Relaxed structures from a DFT study of an adlayer of EtCp on Ni-terminated δ-Ni2Si(100) (axes b < a < c)

They can include metastable forms and reference structures, such as a clean host or a free molecule. Learned potentials proposed many of the starting structures, and made any amorphous part.

A slab (C42H54Ni72Si36), relaxed in rev-vdW-DF2 with the first 48 atoms held:
204
Lattice="13.1821 0 0 -5.6624 11.904 0 0 0 27.5" pbc="T T F"
Ni -0.02 1.707 6
Ni 10.021 3.691 6
Ni 6.881 5.675 6
Ni 3.74 7.659 6
Ni 0.599 9.643 6
Ni -2.542 11.627 6
Ni 4.464 1.849 6.646
Ni 1.323 3.833 6.646
Ni -1.818 5.817 6.646
Ni 8.223 7.801 6.646
Ni 5.083 9.785 6.646
Ni 1.942 11.769 6.646
Si 8.826 1.8 6.872
Si 5.686 3.784 6.872
Si 2.545 5.768 6.872
Si -0.596 7.752 6.872
Si -3.737 9.736 6.872
Si 6.305 11.72 6.872
Si 2.235 1.8 7.232
Si -0.905 3.784 7.232
Si 9.136 5.768 7.232
Si 5.995 7.752 7.232
Si 2.854 9.736 7.232
Si -0.286 11.72 7.232
Ni 11.055 1.849 7.459
Ni 7.914 3.833 7.459
Ni 4.773 5.817 7.459
Ni 1.632 7.801 7.459
Ni -1.508 9.785 7.459
Ni -4.649 11.769 7.459
Ni 6.571 1.707 8.104
Ni 3.43 3.691 8.104
Ni 0.289 5.675 8.104
Ni -2.851 7.659 8.104
Ni 7.19 9.643 8.104
Ni 4.049 11.627 8.104
Ni 3.47 0.277 8.508
Ni 0.33 2.261 8.508
Ni 10.371 4.245 8.508
Ni 7.23 6.229 8.508
Ni 4.09 8.213 8.508
Ni 0.949 10.197 8.508
Ni 12.169 0.135 9.154
Ni 9.028 2.119 9.154
Ni 5.887 4.103 9.154
Ni 2.747 6.087 9.154
Ni -0.394 8.071 9.154
Ni -3.535 10.055 9.154
Si 1.516 4.138 9.242
Si 7.802 0.177 9.302
Si 4.674 2.159 9.309
Si -1.622 6.138 9.339
Si 8.411 8.11 9.33
Si 5.27 10.083 9.344
Si 11.229 2.177 9.732
Si 8.11 4.144 9.741
Si 1.198 0.163 9.769
Si 4.967 6.107 9.762
Si 1.828 8.096 9.771
Si -1.31 10.081 9.763
Ni 5.578 0.123 9.915
Ni 2.431 2.073 9.86
Ni -0.731 4.096 9.901
Ni 9.334 6.07 9.907
Ni 3.029 10.039 9.939
Ni 6.182 8.033 9.983
Ni 10.065 0.284 10.545
Ni 3.755 4.148 10.522
Ni 7.489 10.152 10.517
Ni 6.92 2.295 10.583
Ni 0.634 6.182 10.569
Ni -2.53 8.204 10.639
Ni 3.769 7.748 11.048
Ni -0.107 1.768 11.052
Ni 9.998 3.7 11.108
Ni 6.971 5.678 11.06
Ni 0.646 9.684 11.063
Ni -2.47 11.638 11.062
Ni 1.301 3.761 11.421
Ni 4.473 1.833 11.544
Ni 1.956 11.79 11.547
Ni -1.824 5.849 11.604
Ni 8.231 7.805 11.583
Ni 5.002 9.79 11.6
Si 2.54 5.68 11.932
Si -0.549 7.731 11.857
Si 6.246 11.726 11.944
Si 8.794 1.804 12.017
Si -3.781 9.742 11.969
Ni 4.775 5.78 12.1
Si 2.248 1.8 12.159
Si 5.64 3.71 12.169
Si -0.941 3.768 12.205
Si 9.117 5.768 12.211
Si -0.255 11.714 12.235
Ni -4.664 11.807 12.173
Si 2.775 9.786 12.348
Ni 1.636 7.714 12.355
Si 5.941 7.75 12.387
Ni -1.513 9.734 12.401
Ni 11.019 1.889 12.609
Ni 7.886 3.849 12.618
Ni 7.152 9.757 12.842
Ni 3.351 3.697 12.925
Ni 6.567 1.697 12.974
Ni 0.413 5.436 12.956
Ni 4.043 11.746 12.951
Ni -2.915 7.613 13.209
H 7.247 6.856 14.141
H 12.204 1.297 14.319
H 3.149 7.088 14.343
C 2.604 9.281 14.288
C 6.428 7.55 14.379
H -0.313 7.28 14.523
C -1.695 9.044 14.51
H 7.761 9.431 14.517
H 3.659 9.541 14.51
H -0.986 9.881 14.482
C 11.155 1.241 14.646
H 9.009 3.356 14.555
C 2.429 7.842 14.643
H 5.372 10.911 14.569
H 1 0.392 14.673
C 7.918 3.312 14.651
C 2.576 4.461 14.711
C 1.104 4.614 14.729
C -1.318 7.661 14.673
C 6.823 8.908 14.813
H 7.833 1.089 14.902
C 7.255 2.016 14.871
C 2.863 3.09 14.932
H 3.262 5.271 14.944
C -3.065 9.133 14.924
C 4.866 11.836 14.856
H -1.768 4.915 15.011
H -3.63 10.062 14.959
C 0.595 3.312 15.096
H 1.463 11.056 15.113
C 1.62 2.388 15.185
H 3.85 2.698 15.157
H 0.661 5.505 15.193
C -2.424 6.924 15.168
C 1.665 9.989 15.174
H -0.452 3.104 15.267
C -3.513 7.846 15.306
C 7.172 4.27 15.403
H 5.026 6.113 15.387
C 5.479 7.101 15.391
H 2.534 0.496 15.528
C 1.518 0.925 15.505
H 7.41 5.326 15.49
H 4.615 0.746 15.626
C 10.667 2.072 15.701
C 6.154 2.244 15.746
H 9.786 5.1 15.686
C -2.382 5.529 15.689
H 8.692 7.603 15.713
C 1.599 7.785 15.744
H 10.919 3.114 15.86
C 9.732 0.028 16.023
C 6.095 3.63 16.027
C 6.151 9.2 15.985
C 1.095 9.095 16.054
H 1.385 6.896 16.338
C 5.32 8.081 16.349
C 5.332 1.153 16.365
C 9.814 1.342 16.537
H 3.514 11.111 16.471
H 6.016 0.315 16.58
H 6.244 10.115 16.569
H 5.347 4.116 16.653
C 0.794 0.618 16.822
H -0.25 0.963 16.793
H -4.873 11.438 17.021
C -1.811 5.497 17.116
H -0.79 5.907 17.142
H -0.72 8.676 17.1
H -0.261 10.378 17.113
C 0.145 9.358 17.186
H 3.522 6.094 17.284
H 8.335 2.611 17.407
H 3.549 8.625 17.399
H 3.85 2.33 17.466
H -1.77 4.471 17.509
C 4.596 1.543 17.646
C 4.47 8.041 17.584
H 1.295 1.117 17.665
C 9.108 1.895 17.741
H -2.433 6.098 17.797
H 7.699 0.267 18.087
H 4.067 0.676 18.07
C 4.096 6.636 18.051
H 9.826 2.492 18.332
H 4.996 6.044 18.277
H 5.303 1.915 18.405
H 4.999 8.576 18.392
C 8.466 0.836 18.634
C 0.795 9.155 18.563
H 1.172 8.127 18.675
H 1.643 9.841 18.707
H 9.213 0.116 19.003
H 3.479 6.676 18.96
H 0.068 9.337 19.368
H 7.979 1.297 19.506

A slab (C42H54Ni72Si36), relaxed in rev-vdW-DF2 with the first 48 atoms held:
204
Lattice="13.1821 0 0 -5.6624 11.904 0 0 0 27.5" pbc="T T F"
Ni -0.02 1.707 6
Ni 10.021 3.691 6
Ni 6.881 5.675 6
Ni 3.74 7.659 6
Ni 0.599 9.643 6
Ni -2.542 11.627 6
Ni 4.464 1.849 6.646
Ni 1.323 3.833 6.646
Ni -1.818 5.817 6.646
Ni 8.223 7.801 6.646
Ni 5.083 9.785 6.646
Ni 1.942 11.769 6.646
Si 8.826 1.8 6.872
Si 5.686 3.784 6.872
Si 2.545 5.768 6.872
Si -0.596 7.752 6.872
Si -3.737 9.736 6.872
Si 6.305 11.72 6.872
Si 2.235 1.8 7.232
Si -0.905 3.784 7.232
Si 9.136 5.768 7.232
Si 5.995 7.752 7.232
Si 2.854 9.736 7.232
Si -0.286 11.72 7.232
Ni 11.055 1.849 7.459
Ni 7.914 3.833 7.459
Ni 4.773 5.817 7.459
Ni 1.632 7.801 7.459
Ni -1.508 9.785 7.459
Ni -4.649 11.769 7.459
Ni 6.571 1.707 8.104
Ni 3.43 3.691 8.104
Ni 0.289 5.675 8.104
Ni -2.851 7.659 8.104
Ni 7.19 9.643 8.104
Ni 4.049 11.627 8.104
Ni 3.47 0.277 8.508
Ni 0.33 2.261 8.508
Ni 10.371 4.245 8.508
Ni 7.23 6.229 8.508
Ni 4.09 8.213 8.508
Ni 0.949 10.197 8.508
Ni 12.169 0.135 9.154
Ni 9.028 2.119 9.154
Ni 5.887 4.103 9.154
Ni 2.747 6.087 9.154
Ni -0.394 8.071 9.154
Ni -3.535 10.055 9.154
Si 7.806 0.179 9.319
Si 4.67 2.161 9.32
Si 1.521 4.139 9.255
Si -1.62 6.139 9.309
Si 8.412 8.112 9.321
Si 5.275 10.086 9.351
Si 8.099 4.149 9.733
Si 1.205 0.151 9.773
Si 11.226 2.169 9.758
Si 4.956 6.109 9.771
Si 1.824 8.105 9.767
Si -1.297 10.083 9.758
Ni 5.583 0.125 9.924
Ni 2.426 2.07 9.881
Ni -0.722 4.091 9.879
Ni 9.331 6.072 9.909
Ni 3.036 10.039 9.946
Ni 6.174 8.031 9.974
Ni 3.741 4.154 10.523
Ni 7.501 10.134 10.526
Ni 10.066 0.269 10.56
Ni 6.914 2.296 10.592
Ni 0.634 6.22 10.568
Ni -2.512 8.217 10.573
Ni -0.072 1.751 11.039
Ni 9.946 3.7 11.081
Ni 6.941 5.665 11.063
Ni 3.727 7.756 11.075
Ni 0.623 9.661 11.082
Ni -2.456 11.594 11.068
Ni 1.288 3.769 11.44
Ni -1.831 5.773 11.537
Ni 4.45 1.815 11.552
Ni 8.205 7.778 11.554
Ni 5.038 9.774 11.61
Ni 1.961 11.771 11.57
Si 8.769 1.797 12.027
Si 2.494 5.694 11.973
Si -0.617 7.646 12.001
Si 6.28 11.694 11.963
Ni 4.738 5.787 12.109
Si -3.761 9.674 12.073
Si 2.226 1.782 12.192
Si 5.609 3.712 12.159
Si -0.931 3.779 12.186
Si 9.124 5.765 12.225
Si -0.267 11.689 12.245
Ni -4.642 11.764 12.165
Si 2.817 9.776 12.343
Ni 1.585 7.743 12.449
Si 5.958 7.727 12.393
Ni 11.012 1.898 12.481
Ni -1.506 9.711 12.488
Ni 7.852 3.849 12.625
Ni 3.327 3.682 12.923
Ni 7.197 9.698 12.88
Ni 6.527 1.694 12.986
Ni 0.354 5.497 12.96
Ni -2.852 7.617 12.973
Ni 4.113 11.753 12.99
H 12.291 1.634 14.196
H 7.151 6.681 14.203
C 2.725 9.395 14.331
C 6.45 7.496 14.431
H -0.633 9.333 14.387
C 11.243 1.518 14.514
H 2.678 7.141 14.485
C -1.706 9.116 14.507
H 3.819 9.398 14.491
H 8.861 3.733 14.593
C 2.118 8.065 14.615
H 8.062 9.096 14.575
H 5.662 11.179 14.637
H 8.108 1.266 14.725
C 7.8 3.474 14.705
C 2.644 4.545 14.669
C 7.374 2.07 14.798
C 1.201 4.887 14.757
H 3.43 5.278 14.846
C 7.018 8.809 14.797
C 10.76 0.179 14.878
H -1.502 6.878 14.864
C -2.138 7.769 14.905
C 2.777 3.164 14.98
H 1.353 0.521 15.108
H -2.496 11.117 15.147
H 3.722 2.664 15.192
H 0.907 5.855 15.175
C -2.543 10.034 15.247
C 1.974 10.327 15.161
H 2.112 11.402 15.161
C 0.57 3.693 15.257
C 1.478 2.654 15.363
H 4.785 6.36 15.418
C 5.386 7.266 15.384
C 10.697 2.409 15.495
H 10.821 3.493 15.508
H -0.475 3.629 15.537
C 6.935 4.207 15.57
C 1.159 8.258 15.615
C 6.254 2.032 15.669
H 7.011 5.27 15.784
C -3.188 7.913 15.842
C 1.211 1.282 15.904
H 9.339 5.888 15.94
C 6.306 9.285 15.893
H 5.728 1.127 15.979
C -3.412 9.308 16.045
C 1.073 9.642 15.956
C 10.022 0.317 16.074
H 0.588 7.478 16.116
H 0.153 1.215 16.203
C 6.003 3.34 16.159
C 5.29 8.345 16.254
C 9.978 1.684 16.449
H 6.502 10.215 16.428
C 9.307 6.797 16.562
H -0.637 10.772 16.573
H 3.921 11.401 16.64
H 8.241 7.053 16.702
H -4.183 9.72 16.695
H 3.166 0.925 16.836
H 4.394 4.532 16.959
H 3.51 9.208 17.048
C 0.22 10.249 17.033
C 2.1 0.943 17.109
H 3.156 6.709 17.184
H 8.486 2.943 17.308
C 5.05 3.701 17.263
C 4.326 8.543 17.387
H 4.385 2.849 17.472
H 0.811 11.03 17.541
H -3.814 11.86 17.525
C 9.296 2.273 17.649
H -0.982 8.517 17.583
H -2.198 6.189 17.828
H 1.971 1.693 17.904
C 9.931 6.494 17.934
C 3.717 7.262 17.953
H 7.942 0.64 18.142
C -0.31 9.248 18.056
H 10.014 2.926 18.177
H 4.842 9.098 18.191
H 6.451 4.956 18.38
H 9.388 5.676 18.433
H 4.496 6.597 18.352
H 0.511 8.697 18.541
C 8.728 1.243 18.622
C 5.792 4.091 18.551
H -3.282 7.378 18.588
H 3.016 7.492 18.768
H -0.885 9.762 18.84
H 6.417 3.259 18.907
H 9.508 0.555 18.983
H 5.082 4.353 19.35
H 8.281 1.734 19.499

A slab (C42H54Ni72Si36), relaxed in rev-vdW-DF2 with the first 48 atoms held:
204
Lattice="13.1821 0 0 -5.6624 11.904 0 0 0 27.5" pbc="T T F"
Ni -0.02 1.707 6
Ni 10.021 3.691 6
Ni 6.881 5.675 6
Ni 3.74 7.659 6
Ni 0.599 9.643 6
Ni -2.542 11.627 6
Ni 4.464 1.849 6.646
Ni 1.323 3.833 6.646
Ni -1.818 5.817 6.646
Ni 8.223 7.801 6.646
Ni 5.083 9.785 6.646
Ni 1.942 11.769 6.646
Si 8.826 1.8 6.872
Si 5.686 3.784 6.872
Si 2.545 5.768 6.872
Si -0.596 7.752 6.872
Si -3.737 9.736 6.872
Si 6.305 11.72 6.872
Si 2.235 1.8 7.232
Si -0.905 3.784 7.232
Si 9.136 5.768 7.232
Si 5.995 7.752 7.232
Si 2.854 9.736 7.232
Si -0.286 11.72 7.232
Ni 11.055 1.849 7.459
Ni 7.914 3.833 7.459
Ni 4.773 5.817 7.459
Ni 1.632 7.801 7.459
Ni -1.508 9.785 7.459
Ni -4.649 11.769 7.459
Ni 6.571 1.707 8.104
Ni 3.43 3.691 8.104
Ni 0.289 5.675 8.104
Ni -2.851 7.659 8.104
Ni 7.19 9.643 8.104
Ni 4.049 11.627 8.104
Ni 3.47 0.277 8.508
Ni 0.33 2.261 8.508
Ni 10.371 4.245 8.508
Ni 7.23 6.229 8.508
Ni 4.09 8.213 8.508
Ni 0.949 10.197 8.508
Ni 12.169 0.135 9.154
Ni 9.028 2.119 9.154
Ni 5.887 4.103 9.154
Ni 2.747 6.087 9.154
Ni -0.394 8.071 9.154
Ni -3.535 10.055 9.154
Si 7.806 0.179 9.326
Si 4.67 2.161 9.319
Si 1.52 4.135 9.256
Si -1.62 6.135 9.302
Si 8.416 8.115 9.312
Si 5.272 10.092 9.365
Si 8.102 4.151 9.743
Si 1.2 0.146 9.782
Si 11.227 2.164 9.752
Si 4.961 6.113 9.768
Si 1.825 8.101 9.784
Si -1.301 10.089 9.753
Ni 5.581 0.128 9.925
Ni 2.425 2.068 9.882
Ni -0.727 4.079 9.881
Ni 9.335 6.074 9.907
Ni 6.183 8.042 9.961
Ni 3.035 10.044 9.959
Ni 3.745 4.163 10.524
Ni 0.617 6.176 10.527
Ni 10.068 0.28 10.572
Ni 6.918 2.293 10.586
Ni -2.508 8.229 10.575
Ni 7.5 10.138 10.551
Ni -0.082 1.739 11.049
Ni 9.959 3.686 11.079
Ni 6.955 5.692 11.06
Ni 3.774 7.77 11.068
Ni 0.623 9.702 11.056
Ni -2.464 11.599 11.065
Ni 1.288 3.755 11.443
Ni -1.83 5.771 11.528
Ni 8.236 7.803 11.54
Ni 4.446 1.823 11.552
Ni 5.02 9.802 11.631
Ni 1.961 11.786 11.581
Si 2.509 5.678 11.956
Si -0.619 7.663 11.953
Si 6.272 11.698 11.997
Si 8.774 1.807 12.054
Si 5.613 3.719 12.145
Ni 4.757 5.798 12.115
Si -3.757 9.673 12.127
Si 2.229 1.778 12.199
Si -0.931 3.777 12.194
Si 9.143 5.775 12.228
Si -0.264 11.716 12.25
Ni -4.644 11.759 12.183
Ni 1.6 7.74 12.257
Si 5.979 7.754 12.34
Si 2.778 9.786 12.393
Ni 11.022 1.902 12.529
Ni -1.501 9.737 12.494
Ni 7.86 3.868 12.601
Ni 3.337 3.688 12.931
Ni 0.357 5.522 12.91
Ni 7.176 9.703 12.94
Ni 6.532 1.723 12.986
Ni -2.815 7.621 12.98
Ni 4.088 11.772 13.008
H 7.381 6.928 14.122
H 12.324 1.563 14.284
C 6.636 7.704 14.345
H 2.828 7.187 14.427
H -0.274 9.329 14.371
C 2.667 9.448 14.36
H 8.902 3.616 14.546
C -1.353 9.193 14.486
C 11.262 1.505 14.566
C 2.644 4.64 14.64
H 3.753 9.582 14.557
C 7.815 3.509 14.662
C 1.189 4.928 14.713
H 5.548 11.165 14.723
H 7.843 1.283 14.839
H 3.398 5.404 14.81
H -1.299 6.946 14.802
C -1.891 7.866 14.835
C 2.31 8.065 14.793
C 10.663 0.197 14.886
C 7.217 2.179 14.858
C 7.158 8.967 14.927
H 8.209 9.271 14.854
C 2.832 3.276 14.99
H 4.885 6.471 14.989
H 0.849 5.907 15.077
H 1.543 0.588 15.171
H 3.794 2.829 15.237
C 0.603 3.724 15.24
C 5.489 7.358 15.163
C -2.126 10.145 15.243
H -1.977 11.224 15.209
H 1.801 11.387 15.178
C 1.867 10.307 15.255
C 1.553 2.728 15.379
C 10.714 2.426 15.514
H 10.899 3.501 15.545
H -0.441 3.622 15.507
C 7.066 4.405 15.481
H 7.283 5.461 15.61
C 6.139 2.345 15.763
C -2.935 8.057 15.771
C 1.346 1.358 15.946
H 9.57 6.041 15.903
C 1.505 8.149 15.9
C 9.842 0.392 16.023
C 6.37 9.282 16.043
C -3.065 9.461 16.002
C 5.317 8.315 16.139
H 0.288 1.248 16.23
H 5.518 1.534 16.15
C 6.049 3.704 16.151
C 1.23 9.538 16.195
C 9.879 1.75 16.413
C 9.532 6.966 16.502
H 1.143 7.314 16.502
H 3.635 11.508 16.54
H 8.465 7.226 16.621
H -3.796 9.916 16.666
H 7.453 10.987 16.726
H 4.395 4.951 16.763
H 3.303 1.122 16.91
H 4.518 8.328 16.884
C 6.675 10.303 17.094
C 2.235 1.092 17.171
H 8.489 3.159 17.209
C 5.141 4.269 17.208
H 5.789 10.929 17.285
H 0.238 11.091 17.273
H -0.559 9.516 17.365
C 0.429 10.008 17.368
H 2.03 0.104 17.609
C 9.179 2.38 17.581
H 4.56 3.448 17.66
H -1.985 6.393 17.795
H 7.624 0.888 17.894
H 2.059 1.853 17.947
H 6.447 5.887 17.88
C -3.038 6.7 17.887
H 9.929 2.92 18.188
C 5.907 5.025 18.301
H 8.01 9.036 18.293
H 9.595 5.9 18.408
C 7.11 9.655 18.419
C 8.412 1.402 18.466
H -3.07 7.604 18.515
C 1.136 9.717 18.701
H 2.116 10.215 18.744
H 6.644 4.371 18.791
H 1.302 8.637 18.831
H 6.317 9.003 18.817
H 9.077 0.634 18.891
H 5.219 5.406 19.07
H 7.326 10.425 19.175
H 7.927 1.926 19.303
H 0.534 10.071 19.551
